Relaxed structures from a DFT study of interstitial H in amorphous In-Zn oxide (In:Zn = 5:1)

They can include metastable forms and reference structures, such as a clean host or a free molecule. Learned potentials proposed many of the starting structures, and made any amorphous part.

A periodic cell (HIn60O102Zn12, charge +1), relaxed in HSE06:
175
Lattice="13.2983 0 0 0 13.2983 0 0 0 13.2983" pbc="T T T"
O 5.945 11.222 0.033
Zn 6.307 13.146 0.241
In 12.544 5.327 0.273
In 0.758 11.715 0.314
O 11.079 6.888 0.411
In 7.939 10.447 0.356
In 6.805 5.434 0.493
In 4.292 7.529 0.472
O 8.612 8.417 0.541
O 0.76 0.62 0.559
O 0.493 3.686 0.57
In 10.948 9.035 0.749
O 3.257 2.672 0.804
O 2.953 12.184 0.78
O 0.641 6.802 0.946
O 13.006 9.873 0.925
In 10.11 13.088 0.888
O 2.967 8.97 1.049
O 10.052 10.951 1.177
O 3.378 5.54 1.422
O 11.5 1.369 1.743
Zn 10.472 3.446 1.692
O 5.951 7.122 1.696
O 6.134 0.976 1.815
In 5.071 2.688 1.923
O 8.606 5.76 1.937
In 1.881 3.757 2.125
O 6.097 4.467 2.267
O 11.685 4.81 2.344
Zn 10.506 6.406 2.395
In 7.874 7.861 2.472
O 0.821 11.841 2.49
In 0.109 0.569 2.64
O 8.966 2.688 2.563
O 7.63 10.04 2.574
In 1.298 7.195 2.799
O 10.239 8.417 2.818
Zn 2.841 11.922 2.767
O 9.276 13.019 2.827
Zn 4.771 5.905 2.871
Zn 13.078 10.262 2.929
In 9.577 10.77 3.246
In 7.539 1.004 3.269
O 0.896 2.324 3.312
O 3.631 3.162 3.435
In 7.848 4.342 3.382
O 1.115 5.22 3.566
In 10.506 1.387 3.71
O 0.073 8.528 3.72
O 3.058 7.411 3.804
O 4.17 10.956 3.839
O 3.023 0.119 3.941
O 12.031 0.022 4.049
O 11.477 10.489 4.157
O 6.531 2.686 4.333
In 12.409 4.615 4.346
O 7.608 6.816 4.279
In 6.496 10.626 4.323
O 6.62 12.745 4.417
O 11.039 6.261 4.556
In 11.539 8.359 4.75
O 5.709 8.806 4.728
In 2.285 1.834 4.802
O 4.739 5.532 4.803
In 3.682 9.156 4.752
O 11.348 2.911 4.859
O 8.808 1.353 4.968
In 2.586 5.529 5.059
O 8.558 10.908 5.114
In 4.625 12.858 5.135
In 4.793 3.443 5.228
O 8.408 4.428 5.332
Zn 6.018 7.028 5.394
In 9.158 6.299 5.549
In 11.94 12.007 5.587
O 4.209 1.447 5.969
O 2.661 3.65 5.989
In 8.398 12.896 5.954
O 9.813 8.219 6.071
O 0.789 1.332 6.218
O 13.292 4.79 6.249
In 7.631 2.698 6.269
O 5.379 11.504 6.516
O 10.614 0.155 6.563
O 2.104 6.689 6.59
O 0.368 11.463 6.551
O 3.285 9.289 6.746
In 11.025 2.21 6.757
O 12.477 8.182 6.779
Zn 9.159 10.011 6.855
O 11.032 10.784 7.144
O 5.683 3.572 7.199
O 7.231 0.874 7.254
In 0.933 3.183 7.316
O 5.67 7.08 7.319
O 9.286 3.083 7.523
In 0.212 6.473 7.47
In 1.045 13.161 7.645
O 8.533 11.754 7.73
H 9.361 5.025 7.776
O 9.047 5.952 7.829
In 3.469 7.478 7.86
In 12.855 9.982 7.858
In 4.403 1.849 7.997
In 10.514 7.651 8.003
In 4.056 10.727 8.05
O 12.285 2.773 8.216
In 6.627 12.344 8.278
In 10.484 12.408 8.425
O 2.25 1.794 8.476
In 5.791 5.258 8.503
Zn 6.82 8.424 8.503
O 8.738 8.872 8.52
O 2.435 11.955 8.603
O 4.756 13.165 8.585
O 11.851 6.165 8.835
O 6.004 10.245 8.937
O 12.616 12.935 8.878
O 1.362 7.175 9.1
O 0.949 4.214 9.231
O 3.986 5.939 9.334
In 8.888 2.594 9.437
O 11.453 8.96 9.357
O 3.708 8.873 9.455
O 0.586 10.286 9.628
O 9.981 0.83 9.684
O 7.17 4.089 9.712
In 12.13 4.155 9.8
O 6.65 6.911 9.827
O 4.8 2.269 10.011
In 8.423 5.765 10.193
O 10.045 4.152 10.286
In 1.724 2.438 10.383
In 1.829 8.775 10.359
In 9.561 9.563 10.425
O 10.202 11.631 10.37
O 6.836 12.677 10.43
In 1.729 5.687 10.544
In 4.643 0.18 10.617
In 1.821 11.854 10.574
In 12.003 0.309 10.713
O 9.724 7.237 10.834
In 11.85 7.31 10.782
In 4.74 7.355 10.779
In 6.057 10.614 11.037
O 13 2.187 11.078
Zn 12.449 10.27 11.141
O 4.081 11.508 11.084
O 2.434 0.57 11.222
In 8.789 13.082 11.177
In 6.255 2.765 11.344
O 8.22 2.093 11.43
O 2.567 4.013 11.444
O 12.863 5.516 11.396
O 0.106 8.419 11.531
O 7.952 10.113 11.578
O 2.657 7.241 11.743
O 13.228 12.064 11.676
O 10.968 9.361 12.002
Zn 9.448 3.605 12.133
O 5.023 8.931 12.165
O 1.924 10.352 12.199
O 8.304 5.274 12.346
O 10.956 0.6 12.479
O 5.018 0.908 12.519
O 5.137 6.097 12.479
Zn 9.332 6.929 12.803
In 3.808 4.469 12.944
O 5.762 3.614 13.124
In 3.904 10.569 13.08
In 12.553 2.093 13.195
O 11.033 3.648 13.163
O 8.278 12.719 13.181
In 2.933 0.822 13.258
In 1.17 8.52 13.273

A periodic cell (HIn60O102Zn12, charge +1), relaxed in r2SCAN:
175
Lattice="13.2983 0 0 0 13.2983 0 0 0 13.2983" pbc="T T T"
O 5.915 11.23 0.053
Zn 6.282 13.152 0.23
In 12.509 5.332 0.278
In 0.745 11.713 0.317
O 11.045 6.903 0.406
In 7.907 10.43 0.396
O 0.784 0.626 0.526
O 0.467 3.681 0.55
In 6.822 5.434 0.463
In 4.264 7.51 0.477
O 8.569 8.366 0.597
O 3.257 2.683 0.809
In 10.942 9.027 0.756
O 2.96 12.2 0.793
O 0.626 6.785 0.946
O 12.995 9.865 0.947
In 10.114 13.043 0.907
O 2.939 8.958 1.106
O 10.027 10.92 1.184
O 3.357 5.539 1.414
Zn 10.098 3.91 1.63
O 11.594 1.144 1.746
O 5.958 7.12 1.704
O 6.123 0.963 1.814
In 5.099 2.708 1.903
O 8.735 5.574 1.877
In 1.869 3.8 2.088
O 6.082 4.514 2.267
O 11.661 4.883 2.343
Zn 10.527 6.501 2.483
In 7.818 7.888 2.544
O 0.842 11.811 2.506
In 0.186 0.538 2.631
O 8.979 2.674 2.56
O 7.602 10.058 2.603
In 1.305 7.213 2.791
Zn 2.867 11.888 2.755
Zn 4.744 5.942 2.888
O 10.206 8.447 2.863
Zn 13.097 10.239 2.936
O 9.353 13.015 2.894
In 7.586 1.036 3.234
O 0.93 2.336 3.287
In 9.564 10.756 3.26
O 3.658 3.192 3.435
In 7.81 4.413 3.44
In 10.569 1.477 3.634
O 1.103 5.229 3.551
O 0.063 8.521 3.747
O 3.099 7.369 3.763
O 4.196 10.946 3.832
O 3.014 0.092 3.935
O 11.496 10.539 4.128
O 12.258 0.271 4.301
O 6.553 2.728 4.316
In 12.39 4.67 4.34
O 7.639 6.647 4.265
In 6.5 10.626 4.405
O 6.659 12.79 4.409
O 11.019 6.286 4.614
O 5.773 8.716 4.596
In 2.389 1.881 4.72
In 3.732 9.108 4.72
O 4.731 5.552 4.828
In 11.519 8.376 4.801
O 11.42 2.924 4.864
O 8.849 1.377 4.97
In 2.547 5.519 5.072
O 8.562 10.91 5.131
In 4.645 12.836 5.114
In 4.816 3.48 5.232
O 8.65 4.34 5.288
H 0.001 1.051 5.386
Zn 6.057 6.996 5.405
In 11.901 12.002 5.589
In 9.158 6.242 5.759
In 8.376 12.926 5.921
O 0.721 1.283 6.045
O 4.255 1.441 5.957
O 2.649 3.622 5.992
O 9.77 8.268 6.056
In 7.695 2.745 6.223
O 0.043 4.82 6.225
O 5.477 11.414 6.43
O 10.601 0.149 6.572
O 2.081 6.747 6.562
O 0.362 11.492 6.559
In 10.97 2.221 6.742
O 3.342 9.278 6.718
O 12.463 8.203 6.789
Zn 9.158 10.026 6.848
O 5.82 3.637 7.13
O 11.019 10.781 7.143
O 7.041 0.927 7.261
In 0.917 3.209 7.31
O 5.683 7.096 7.308
O 9.247 2.954 7.55
In 0.191 6.495 7.482
O 8.557 11.824 7.689
In 1.023 13.139 7.709
In 5.07 1.672 7.862
O 8.919 6.189 7.902
In 3.474 7.468 7.858
In 12.841 9.993 7.88
In 10.432 7.677 8.049
In 4.075 10.715 8.048
O 12.282 2.771 8.175
In 6.682 12.192 8.339
O 1.916 1.646 8.416
In 10.486 12.418 8.445
In 5.838 5.279 8.518
Zn 6.882 8.373 8.492
O 8.712 9.035 8.547
O 4.773 12.98 8.536
O 2.427 11.885 8.609
O 11.853 6.163 8.851
O 12.588 12.884 8.91
O 6.012 10.195 8.957
O 1.382 7.164 9.103
O 0.951 4.213 9.226
O 3.99 5.922 9.329
O 11.453 8.978 9.369
In 8.866 2.6 9.472
O 3.711 8.871 9.461
O 9.989 0.845 9.692
O 7.154 4.053 9.734
O 0.57 10.282 9.659
In 12.118 4.146 9.793
O 6.657 6.914 9.841
O 4.891 2.163 9.872
In 8.516 5.762 10.019
In 1.649 2.391 10.339
O 10.055 4.14 10.31
In 1.831 8.764 10.371
O 10.18 11.65 10.401
In 9.547 9.587 10.458
O 6.845 12.658 10.458
In 4.604 0.142 10.57
In 1.749 5.658 10.55
In 1.809 11.835 10.586
In 11.973 0.319 10.735
O 9.724 7.267 10.831
In 11.85 7.295 10.781
In 4.761 7.352 10.777
O 12.933 2.209 11.111
Zn 12.429 10.273 11.137
In 6.042 10.588 11.074
O 4.061 11.484 11.1
O 2.438 0.561 11.189
In 8.804 13.134 11.242
In 6.225 2.718 11.349
O 2.611 3.938 11.389
O 12.876 5.5 11.408
O 8.211 2.074 11.475
O 0.095 8.417 11.538
O 7.924 10.055 11.632
O 13.201 12.069 11.688
O 2.662 7.22 11.772
O 10.96 9.398 12.023
Zn 9.409 3.618 12.137
O 5.001 8.919 12.198
O 1.911 10.342 12.229
O 8.298 5.286 12.291
O 10.843 0.616 12.463
O 5.023 0.932 12.469
O 5.137 6.083 12.477
Zn 9.295 6.936 12.773
In 3.803 4.46 12.923
O 5.767 3.595 13.137
In 3.889 10.559 13.12
In 2.921 0.84 13.24
O 10.961 3.667 13.221
O 8.241 12.701 13.241
In 12.465 2.104 13.257
In 1.153 8.512 13.283

A periodic cell (HIn60O102Zn12, charge +1), relaxed in r2SCAN:
175
Lattice="13.2983 0 0 0 13.2983 0 0 0 13.2983" pbc="T T T"
In 2.866 0.795 0.012
O 5.931 11.191 0.043
In 12.508 5.319 0.289
In 0.738 11.684 0.331
Zn 6.286 13.112 0.313
O 11.043 6.884 0.359
In 4.284 7.48 0.433
In 7.941 10.438 0.367
In 6.843 5.397 0.487
O 8.589 8.368 0.55
O 0.744 0.594 0.556
O 0.457 3.665 0.556
In 10.955 9.011 0.745
O 3.244 2.672 0.836
O 2.905 12.12 0.814
O 0.63 6.787 0.909
O 13.023 9.838 0.943
In 10.103 13.057 0.883
O 2.976 8.938 1.076
O 10.058 10.924 1.167
O 3.375 5.548 1.39
Zn 10.079 3.892 1.628
O 11.531 1.203 1.704
O 5.979 7.104 1.679
O 6.081 0.913 1.883
O 8.71 5.538 1.875
In 5.057 2.655 1.971
In 1.848 3.754 2.105
O 6.055 4.471 2.269
O 11.653 4.883 2.337
Zn 10.514 6.476 2.474
In 7.859 7.892 2.493
O 0.812 11.803 2.538
O 8.926 2.714 2.594
O 7.641 10.065 2.559
In 0.103 0.527 2.663
In 1.297 7.187 2.764
O 10.228 8.414 2.816
Zn 2.83 11.895 2.788
O 9.259 13.008 2.83
Zn 4.749 5.926 2.861
Zn 13.09 10.218 2.95
In 7.536 0.999 3.283
O 0.859 2.324 3.304
In 9.593 10.808 3.253
O 3.586 3.194 3.469
In 7.76 4.388 3.478
O 1.09 5.215 3.547
In 10.495 1.474 3.608
O 3.107 7.34 3.724
O 0.059 8.483 3.739
O 3.013 0.125 3.924
O 4.183 10.954 3.859
O 12.002 0.082 4.096
O 7.685 6.716 4.217
O 11.494 10.485 4.152
O 6.479 2.651 4.317
In 12.386 4.643 4.338
In 6.504 10.643 4.298
O 6.6 12.745 4.457
O 10.975 6.246 4.622
O 5.779 8.763 4.621
In 3.729 9.087 4.663
In 2.259 1.846 4.797
O 11.306 2.955 4.822
O 4.773 5.532 4.811
In 11.502 8.352 4.781
O 8.815 1.36 4.96
In 2.597 5.498 5.011
O 8.557 10.922 5.112
In 4.783 3.435 5.248
In 4.607 12.874 5.16
Zn 6.097 7 5.349
O 8.18 4.467 5.468
In 11.948 12.012 5.582
In 9.142 6.243 5.766
O 4.148 1.441 6.019
O 2.656 3.658 6.03
O 9.772 8.282 6.046
In 8.421 12.913 5.967
O 0.717 1.375 6.189
In 7.61 2.651 6.294
O 13.235 4.778 6.267
O 2.051 6.667 6.522
O 10.625 0.129 6.579
O 0.416 11.493 6.551
O 5.337 11.51 6.578
In 11.105 2.176 6.707
O 3.285 9.147 6.66
O 12.464 8.196 6.792
Zn 9.159 10.041 6.84
O 11.051 10.782 7.136
O 7.109 0.835 7.223
O 5.658 3.567 7.214
In 0.93 3.208 7.324
O 5.729 7.13 7.259
O 9.321 2.911 7.447
In 0.192 6.475 7.476
In 1.003 13.222 7.631
O 8.519 11.779 7.744
In 3.445 7.345 7.834
O 9.019 6.213 7.894
In 12.886 10.004 7.862
In 4.395 1.964 8.047
In 10.51 7.727 8.026
In 4.149 10.45 7.985
O 12.313 2.716 8.244
In 6.583 12.346 8.291
In 5.908 5.321 8.409
In 10.48 12.392 8.438
O 2.222 1.754 8.489
Zn 6.945 8.403 8.486
O 2.635 12.043 8.498
O 8.787 9.027 8.559
H 3.478 12.695 8.554
O 4.692 13.274 8.674
O 11.89 6.205 8.889
O 6.066 10.23 8.94
O 12.666 12.871 8.906
O 1.445 7.151 9.079
O 0.968 4.212 9.245
O 4.066 5.881 9.295
In 8.987 2.606 9.384
O 3.772 8.812 9.395
O 11.548 9.044 9.384
O 0.789 10.343 9.548
O 7.263 4.114 9.589
O 10.039 0.83 9.672
In 12.149 4.166 9.786
O 6.711 6.927 9.799
In 8.588 5.8 9.96
O 4.837 2.329 10.088
O 10.1 4.164 10.282
In 1.68 2.422 10.417
In 1.906 8.767 10.352
O 10.233 11.667 10.414
O 6.832 12.7 10.444
In 9.589 9.613 10.46
In 1.702 5.684 10.6
In 1.89 11.868 10.592
In 4.752 0.259 10.749
In 12.002 0.293 10.725
In 4.821 7.306 10.747
O 9.742 7.295 10.83
In 11.857 7.325 10.825
In 6.061 10.603 11.047
O 12.958 2.189 11.124
Zn 12.489 10.266 11.082
O 4.086 11.533 11.055
O 2.435 0.565 11.214
In 6.375 3.043 11.23
In 8.813 13.164 11.215
O 8.248 2.124 11.374
O 12.889 5.518 11.421
O 2.557 3.994 11.461
O 0.15 8.447 11.48
O 7.956 10.105 11.602
O 2.701 7.234 11.748
O 13.238 12.031 11.666
O 11.019 9.374 12.007
Zn 9.447 3.623 12.096
O 5.02 8.909 12.135
O 8.277 5.258 12.246
O 1.958 10.319 12.185
O 10.836 0.607 12.427
O 5.172 6.041 12.447
O 4.906 0.813 12.701
Zn 9.284 6.91 12.75
In 3.845 4.407 12.943
O 5.812 3.556 13.123
In 3.908 10.548 13.1
O 10.957 3.674 13.219
O 8.235 12.713 13.208
In 12.454 2.099 13.252
In 1.186 8.511 13.255

A periodic cell (HIn60O102Zn12, charge +1), relaxed in HSE06:
175
Lattice="13.2983 0 0 0 13.2983 0 0 0 13.2983" pbc="T T T"
In 2.847 0.778 0.004
O 5.938 11.169 0.051
In 12.515 5.321 0.294
In 0.751 11.669 0.337
Zn 6.288 13.094 0.321
O 11.055 6.888 0.368
In 4.317 7.483 0.439
In 7.945 10.42 0.356
In 6.84 5.382 0.479
O 0.739 0.573 0.559
O 0.443 3.663 0.584
O 8.588 8.363 0.555
In 10.958 9.013 0.742
O 3.235 2.665 0.805
O 2.902 12.108 0.817
O 0.643 6.789 0.913
O 13.032 9.829 0.932
In 10.092 13.047 0.881
O 3.005 8.93 1.035
O 10.051 10.918 1.173
O 3.399 5.531 1.378
Zn 10.101 3.899 1.65
O 11.53 1.183 1.705
O 5.997 7.069 1.673
O 6.128 0.944 1.869
In 5.052 2.64 1.91
O 8.715 5.533 1.894
In 1.853 3.716 2.112
O 6.098 4.417 2.245
O 11.668 4.9 2.358
Zn 10.52 6.484 2.469
In 7.872 7.875 2.489
O 0.807 11.795 2.535
O 8.952 2.711 2.616
O 7.646 10.044 2.551
In 0.087 0.502 2.657
Zn 4.768 5.846 2.828
In 1.25 7.163 2.784
O 10.23 8.417 2.811
Zn 2.836 11.897 2.801
O 9.251 13.008 2.818
Zn 13.07 10.215 2.945
In 7.539 1.006 3.297
O 0.91 2.258 3.285
In 9.581 10.813 3.251
O 3.62 3.148 3.436
In 7.78 4.37 3.482
O 1.096 5.187 3.548
In 10.498 1.461 3.613
O 0.016 8.47 3.725
O 3.038 7.367 3.752
O 4.194 10.931 3.852
O 3.012 0.08 3.995
O 12 0.078 4.102
O 7.691 6.727 4.225
O 11.473 10.495 4.159
In 6.488 10.64 4.244
O 6.501 2.658 4.354
In 12.369 4.657 4.362
O 6.581 12.732 4.436
O 10.976 6.258 4.643
O 5.77 8.776 4.63
In 3.728 9.086 4.668
In 2.268 1.823 4.806
O 11.336 2.937 4.822
O 4.756 5.519 4.772
In 11.488 8.362 4.785
O 8.821 1.338 4.96
In 2.593 5.512 5.008
O 8.535 10.93 5.098
In 4.775 3.424 5.234
In 4.621 12.881 5.194
Zn 6.081 7.002 5.333
O 8.23 4.457 5.457
In 11.933 12.017 5.59
In 9.141 6.254 5.764
O 4.155 1.453 6.031
O 2.643 3.656 5.983
In 8.393 12.905 5.961
O 9.781 8.29 6.053
O 0.749 1.381 6.219
In 7.602 2.65 6.289
O 13.251 4.808 6.268
O 10.63 0.137 6.588
O 2.081 6.64 6.552
O 0.388 11.513 6.573
O 5.305 11.537 6.616
In 11.082 2.179 6.703
O 3.304 9.146 6.663
O 12.475 8.226 6.796
Zn 9.156 10.059 6.84
O 7.074 0.822 7.177
O 5.641 3.579 7.21
O 5.728 7.112 7.25
O 11.043 10.804 7.153
In 0.932 3.224 7.319
O 9.294 2.868 7.457
In 0.203 6.51 7.461
In 0.989 13.227 7.649
O 8.504 11.802 7.739
In 3.462 7.353 7.839
O 9.054 6.226 7.887
In 12.871 10.026 7.876
In 10.514 7.75 8.022
In 4.136 10.454 7.992
In 4.394 1.967 8.058
O 12.292 2.769 8.21
In 6.567 12.362 8.296
In 5.901 5.326 8.405
In 10.465 12.414 8.441
O 2.228 1.792 8.504
Zn 6.94 8.42 8.503
O 2.628 12.062 8.515
O 8.79 9.036 8.564
H 3.465 12.705 8.573
O 4.684 13.29 8.699
O 11.904 6.236 8.875
O 6.048 10.242 8.948
O 12.656 12.895 8.92
O 1.438 7.143 9.082
O 0.948 4.208 9.252
O 4.083 5.899 9.292
In 9.019 2.622 9.4
O 3.754 8.817 9.391
O 11.543 9.05 9.387
O 0.796 10.342 9.545
O 7.278 4.148 9.576
O 10.036 0.835 9.69
In 12.14 4.219 9.737
O 6.706 6.934 9.794
In 8.587 5.827 9.939
O 4.884 2.322 10.089
O 10.11 4.189 10.271
In 1.893 8.757 10.342
In 1.659 2.422 10.424
O 10.204 11.672 10.399
O 6.835 12.702 10.444
In 9.588 9.624 10.46
In 1.676 5.684 10.599
In 1.898 11.861 10.605
In 12.007 0.278 10.748
In 4.812 7.308 10.748
In 4.759 0.269 10.764
O 9.754 7.288 10.827
In 11.86 7.338 10.813
In 6.062 10.608 11.048
Zn 12.499 10.258 11.106
O 4.095 11.541 11.068
O 2.43 0.563 11.213
O 12.971 2.149 11.151
In 6.401 3.081 11.203
In 8.811 13.169 11.212
O 8.255 2.152 11.361
O 2.546 4.002 11.447
O 12.872 5.529 11.416
O 0.149 8.446 11.487
O 7.946 10.085 11.598
O 2.682 7.229 11.724
O 13.249 12.019 11.676
O 11.006 9.375 12.009
Zn 9.466 3.657 12.091
O 5.02 8.907 12.12
O 1.962 10.317 12.181
O 8.273 5.266 12.258
O 10.839 0.585 12.437
O 5.161 6.05 12.446
O 4.88 0.771 12.724
Zn 9.296 6.916 12.746
In 3.83 4.416 12.922
O 5.79 3.568 13.078
In 3.912 10.547 13.089
O 10.964 3.67 13.235
In 1.207 8.497 13.249
O 8.242 12.701 13.189
In 12.455 2.093 13.263

A periodic cell (HIn60O102Zn12, charge +1), relaxed in r2SCAN:
175
Lattice="13.2983 0 0 0 13.2983 0 0 0 13.2983" pbc="T T T"
In 2.866 0.786 0.005
O 5.935 11.183 0.047
In 12.504 5.318 0.284
In 0.732 11.675 0.324
Zn 6.286 13.103 0.307
In 4.264 7.469 0.414
In 7.958 10.44 0.356
O 0.743 0.59 0.55
In 6.832 5.393 0.476
O 0.441 3.662 0.577
O 8.61 8.358 0.558
In 10.963 8.979 0.727
O 3.24 2.664 0.83
O 2.903 12.115 0.811
O 0.61 6.795 0.926
O 13.024 9.828 0.948
In 10.11 13.045 0.87
O 2.97 8.929 1.079
O 10.064 10.914 1.173
O 3.372 5.535 1.377
Zn 10.07 3.907 1.613
O 11.531 1.199 1.695
O 5.969 7.097 1.662
O 6.086 0.916 1.871
O 8.723 5.547 1.879
In 5.056 2.652 1.96
In 1.853 3.753 2.102
O 6.058 4.471 2.261
O 11.63 4.948 2.324
In 7.826 7.897 2.48
O 0.806 11.801 2.533
O 8.929 2.728 2.594
O 7.655 10.061 2.554
In 0.104 0.527 2.654
Zn 10.444 6.439 2.665
In 1.288 7.196 2.773
O 10.305 8.366 2.772
Zn 2.823 11.89 2.785
O 9.256 13.015 2.817
Zn 4.738 5.921 2.851
Zn 13.08 10.214 2.946
In 9.595 10.831 3.249
In 7.534 1.001 3.275
O 0.853 2.328 3.305
O 3.587 3.19 3.459
In 7.755 4.387 3.48
O 1.088 5.215 3.546
In 10.493 1.474 3.596
O 3.109 7.33 3.715
O 0.082 8.498 3.774
O 3.012 0.124 3.915
O 4.179 10.951 3.854
O 11.996 0.076 4.081
O 7.711 6.729 4.21
O 11.485 10.479 4.151
O 6.478 2.65 4.309
In 12.405 4.635 4.335
In 6.505 10.642 4.294
O 6.599 12.744 4.445
O 5.786 8.75 4.575
In 3.734 9.079 4.649
O 10.98 6.231 4.668
In 2.256 1.841 4.793
O 11.306 2.961 4.805
O 4.777 5.53 4.801
In 11.528 8.359 4.816
O 8.813 1.366 4.949
In 2.598 5.502 5.012
O 8.556 10.922 5.105
In 4.78 3.432 5.24
In 4.605 12.87 5.153
Zn 6.104 6.997 5.335
O 8.142 4.488 5.476
In 11.952 12.016 5.576
In 9.133 6.249 5.799
O 4.144 1.437 6.011
O 2.654 3.656 6.019
In 8.416 12.917 5.957
O 9.793 8.277 6.06
O 0.711 1.373 6.185
In 7.607 2.653 6.29
O 13.229 4.78 6.274
O 2.039 6.672 6.516
O 0.416 11.492 6.547
O 10.626 0.141 6.564
O 3.307 9.136 6.647
O 5.341 11.505 6.566
In 11.108 2.186 6.697
O 12.473 8.2 6.815
Zn 9.167 10.039 6.832
O 11.048 10.796 7.125
O 7.107 0.838 7.214
O 5.652 3.563 7.206
O 5.743 7.128 7.243
In 0.929 3.206 7.319
O 9.323 2.929 7.431
In 0.188 6.472 7.5
In 1.005 13.218 7.627
O 8.517 11.786 7.73
In 3.438 7.341 7.83
O 9.029 6.216 7.906
In 12.875 10.017 7.875
In 4.395 1.959 8.041
In 4.15 10.446 7.978
In 10.521 7.731 8.078
O 12.308 2.723 8.242
In 6.585 12.344 8.287
In 5.906 5.32 8.394
In 10.473 12.41 8.424
O 2.221 1.743 8.479
Zn 6.949 8.405 8.48
O 8.782 9.042 8.542
O 2.639 12.039 8.49
H 3.478 12.691 8.546
O 4.698 13.272 8.667
O 11.897 6.229 8.936
O 6.064 10.232 8.936
O 12.663 12.862 8.896
O 1.471 7.139 9.076
O 0.979 4.207 9.229
O 4.071 5.877 9.282
In 8.999 2.625 9.372
O 3.768 8.81 9.391
O 11.548 9.079 9.406
O 0.808 10.341 9.539
O 7.262 4.114 9.578
O 10.047 0.853 9.658
In 12.154 4.183 9.779
O 6.702 6.928 9.788
In 8.574 5.803 9.955
O 4.837 2.326 10.081
O 10.1 4.181 10.284
In 1.677 2.414 10.406
In 1.898 8.756 10.351
In 9.583 9.641 10.444
O 10.205 11.697 10.397
O 6.834 12.7 10.441
In 1.692 5.676 10.603
In 1.896 11.861 10.591
In 4.755 0.257 10.743
In 12.002 0.285 10.718
In 4.817 7.304 10.736
O 9.69 7.343 10.776
In 11.8 7.304 10.985
In 6.057 10.599 11.045
O 12.962 2.176 11.12
Zn 12.488 10.256 11.057
O 4.088 11.533 11.057
O 2.438 0.56 11.207
In 6.375 3.041 11.219
In 8.811 13.189 11.207
O 8.251 2.132 11.366
O 12.927 5.479 11.414
O 2.556 3.982 11.451
O 0.142 8.446 11.478
O 7.94 10.074 11.601
O 13.24 12.026 11.656
O 2.696 7.227 11.755
O 10.993 9.454 12.012
Zn 9.451 3.626 12.091
O 5.012 8.902 12.131
O 8.27 5.257 12.245
O 1.96 10.314 12.185
O 10.832 0.609 12.417
O 5.168 6.032 12.433
O 4.908 0.809 12.697
Zn 9.243 6.93 12.709
In 3.843 4.394 12.929
O 5.812 3.549 13.115
In 3.909 10.542 13.103
In 12.454 2.095 13.243
O 10.956 3.669 13.219
O 8.238 12.707 13.198
O 11.144 6.929 13.264
In 1.181 8.507 13.253
